Relaxed crystal structures

KBa2CoO5 (P-1), relaxed in r2SCAN+U:
{"group": "P-1", "cell": {"a": 7.593, "b": 7.623, "c": 7.626, "alpha": 60.53, "beta": 60.65, "gamma": 60.24}, "sites": [["K", "2i", 0.2258, 0.7852, 0.7168], ["Ba", "2i", 0.1753, 0.3203, 0.6775], ["Ba", "2i", 0.3546, 0.7849, 0.1418], ["Co", "2i", 0.2213, 0.2189, 0.2695], ["O", "1a", 0, 0, 0], ["O", "1h", 0.5, 0.5, 0.5], ["O", "2i", 0.0097, 0.7674, 0.4959], ["O", "2i", 0.1781, 0.2194, 0.0587], ["O", "2i", 0.2858, 0.449, 0.1898], ["O", "2i", 0.4485, 0.9805, 0.3095]]}

Cs2Co2O5 (Cmc21), relaxed in r2SCAN+U:
{"group": "Cmc2_1", "cell": {"a": 5.971, "b": 16.214, "c": 7.751}, "sites": [["Cs", "4a", 0, 0.0685, 0], ["Cs", "4a", 0, 0.3731, 0.1818], ["Co", "4a", 0, 0.1722, 0.4444], ["Co", "4a", 0, 0.352, 0.691], ["O", "4a", 0, 0.1051, 0.6158], ["O", "4a", 0, 0.2758, 0.5234], ["O", "4a", 0, 0.4448, 0.5851], ["O", "8b", 0.2481, 0.1578, 0.3168]]}

Cs4Co2Al2O9 (P-3), relaxed in r2SCAN+U:
{"group": "P-3", "cell": {"a": 5.753, "c": 12.163}, "sites": [["Cs", "2d", "2/3", "1/3", 0.0589], ["Cs", "2d", "2/3", "1/3", 0.3761], ["Al", "2c", 0, 0, 0.1436], ["Co", "2d", "1/3", "2/3", 0.2415], ["O", "1a", 0, 0, 0], ["O", "2d", "1/3", "2/3", 0.3833], ["O", "6g", 0.209, 0.3319, 0.1871]]}

Cs4Co4O9 (P1), relaxed in r2SCAN+U:
{"group": "P1", "cell": {"a": 5.76, "b": 5.829, "c": 12.139, "alpha": 89.71, "beta": 89.86, "gamma": 60.39}, "sites": [["Cs", "1a", 0, 0, 0], ["Cs", "1a", 0.0018, 0.9699, 0.3185], ["Cs", "1a", 0.6838, 0.6158, 0.556], ["Cs", "1a", 0.6906, 0.6528, 0.8706], ["Co", "1a", 0.0278, 0.9733, 0.6942], ["Co", "1a", 0.3297, 0.3269, 0.0854], ["Co", "1a", 0.3629, 0.3005, 0.7911], ["Co", "1a", 0.6566, 0.6648, 0.1784], ["O", "1a", 0.188, 0.6593, 0.7643], ["O", "1a", 0.223, 0.1367, 0.7097], ["O", "1a", 0.3464, 0.2374, 0.938], ["O", "1a", 0.4568, 0.0168, 0.1583], ["O", "1a", 0.506, 0.5139, 0.0969], ["O", "1a", 0.6714, 0.5888, 0.3164], ["O", "1a", 0.7197, 0.172, 0.7675], ["O", "1a", 0.9767, 0.944, 0.5563], ["O", "1a", 0.9799, 0.5602, 0.1192]]}

KNaCoO3 (Cmcm), relaxed in r2SCAN+U:
{"group": "Cmcm", "cell": {"a": 5.676, "b": 10.752, "c": 5.38}, "sites": [["K", "4c", 0, 0.7456, 0.25], ["Na", "4c", 0, 0.4215, 0.25], ["Co", "4c", 0, 0.0485, 0.25], ["O", "4c", 0, 0.2131, 0.25], ["O", "8e", 0.2112, 0, 0]]}

RbNaCoO3 (C2/c), relaxed in r2SCAN+U:
{"group": "C2/c", "cell": {"a": 5.726, "b": 10.957, "c": 5.401, "beta": 95.44}, "sites": [["Rb", "4e", 0, 0.7399, 0.25], ["Na", "4e", 0, 0.4228, 0.25], ["Co", "4e", 0, 0.0516, 0.25], ["O", "4e", 0, 0.2102, 0.25], ["O", "8f", 0.2074, 0.0264, 0.0047]]}

CsNaCoO3 (Cmcm), relaxed in r2SCAN+U:
{"group": "Cmcm", "cell": {"a": 5.894, "b": 11.022, "c": 5.542}, "sites": [["Cs", "4c", 0, 0.7354, 0.25], ["Na", "4c", 0, 0.423, 0.25], ["Co", "4c", 0, 0.0445, 0.25], ["O", "4c", 0, 0.2046, 0.25], ["O", "8e", 0.2059, 0, 0]]}

Cs2SrCoO4 (P21/m), relaxed in r2SCAN+U:
{"group": "P2_1/m", "cell": {"a": 6.383, "b": 6.36, "c": 8.328, "beta": 93.82}, "sites": [["Cs", "2e", 0.1254, 0.75, 0.1939], ["Cs", "2e", 0.305, 0.25, 0.5174], ["Sr", "2e", 0.3724, 0.25, 0.037], ["Co", "2e", 0.8046, 0.25, 0.2492], ["O", "2e", 1.0675, 0.25, 0.1838], ["O", "2e", 0.8009, 0.25, 0.46], ["O", "4f", 0.6568, 0.4743, 0.1623]]}

Cs2CaCoO4 (P21/m), relaxed in r2SCAN+U:
{"group": "P2_1/m", "cell": {"a": 6.135, "b": 6.202, "c": 8.303, "beta": 93.23}, "sites": [["Cs", "2e", 0.1346, 0.75, 0.1936], ["Cs", "2e", 0.305, 0.25, 0.5137], ["Ca", "2e", 0.3799, 0.25, 0.0313], ["Co", "2e", 0.8051, 0.25, 0.2379], ["O", "2e", 0.0783, 0.25, 0.1698], ["O", "2e", 0.8052, 0.25, 0.4493], ["O", "4f", 0.6475, 0.4776, 0.1526]]}

Cs2CdCoO4 (P21/m), relaxed in r2SCAN+U:
{"group": "P2_1/m", "cell": {"a": 6.038, "b": 6.108, "c": 8.313, "beta": 92.49}, "sites": [["Cs", "2e", 0.1473, 0.75, 0.195], ["Cs", "2e", 0.3026, 0.25, 0.5059], ["Cd", "2e", 0.3721, 0.25, 0.026], ["Co", "2e", 0.7951, 0.25, 0.2341], ["O", "2e", 0.0691, 0.25, 0.1603], ["O", "2e", 0.8059, 0.25, 0.4448], ["O", "4f", 0.6297, 0.4835, 0.1584]]}

CsYCoO4 (R-3), relaxed in r2SCAN+U:
{"group": "R-3", "cell": {"a": 5.571, "c": 30.887}, "sites": [["Cs", "6c", 0, 0, 0.2132], ["Y", "6c", 0, 0, 0.3401], ["Co", "6c", 0, 0, 0.0571], ["O", "6c", 0, 0, 0.1131], ["O", "18f", 0.3252, 0.02, 0.0389]]}

K2TiO3 (Cmc21), no spin, relaxed in r2SCAN+U:
{"group": "Cmc2_1", "cell": {"a": 11.778, "b": 6.945, "c": 5.599}, "sites": [["K", "8b", 0.1614, 0.335, 0], ["Ti", "4a", 0, 0.151, 0.5325], ["O", "8b", 0.1249, 0.2878, 0.4808], ["O", "4a", 0, 0.0813, 0.8574]]}

Cs2CaCoO4 (I-4), relaxed in r2SCAN+U:
{"group": "I-4", "cell": {"a": 6.246, "c": 8.402}, "sites": [["Cs", "2b", 0, 0, 0.5], ["Cs", "2d", 0, 0.5, 0.75], ["Ca", "2c", 0, 0.5, 0.25], ["Co", "2a", 0, 0, 0], ["O", "8g", 0.1093, 0.2143, 0.1183]]}

Cs2CaCoO4 (Pmn21), relaxed in r2SCAN+U:
{"group": "Pmn2_1", "cell": {"a": 6.065, "b": 8.938, "c": 5.803}, "sites": [["Cs", "2a", 0, 0.7738, 0.415], ["Cs", "2a", 0, 0.5132, 0.8873], ["Ca", "2a", 0, 0.0202, -0.0207], ["Co", "2a", 0, 0.2178, 0.4297], ["O", "2a", 0, 0.2071, 0.7383], ["O", "2a", 0, 0.4118, 0.3631], ["O", "4b", 0.2291, 0.1158, 0.2993]]}
